Relaxed surfaces of Zn2MnGeO6 (R3)

Miller indices refer to the conventional cell with roughly a = 5.0 Å, c = 13.8 Å. A slab's termination, or an adsorbate's site, needn't be the most stable one. Unless it was free, the lattice is the bulk crystal's, which may come from another functional.

A (0001) slab (3 Ge, 3 Mn, 18 O and 6 Zn atoms, net moment 9 μB), relaxed in r2SCAN+U with the first 10 atoms held:
30
Lattice="4.9655 0 0 -2.4827 4.3002 0 0 0 27.1586" pbc="T T F"
Zn 0 2.867 11.74
O 3.446 0.119 12.537
O 0.863 1.257 12.537
O 3.139 2.924 12.537
Ge 2.483 1.433 13.459
Mn 0 0 13.708
O 1.629 0.188 14.653
O 3.988 1.317 14.653
O 1.831 2.795 14.653
Zn 0 2.867 15.418
Zn 0 0 7.658
O 3.109 0.019 7.909
O 0.945 1.598 7.909
O 3.394 2.683 7.909
Ge 0 2.867 8.881
Mn 2.483 1.433 9.022
O -0.858 1.598 10.027
O 1.528 2.758 10.027
O -0.67 4.245 10.027
Zn 0 0 10.861
Zn 2.483 1.433 16.34
O 0.667 1.47 17.149
O -1.543 2.987 17.149
O 0.876 4.143 17.149
Ge 0 0 18.161
Mn 0 2.867 18.275
O -0.628 1.406 19.261
O 1.579 3.053 19.261
O -0.951 4.141 19.261
Zn 2.483 1.433 19.527
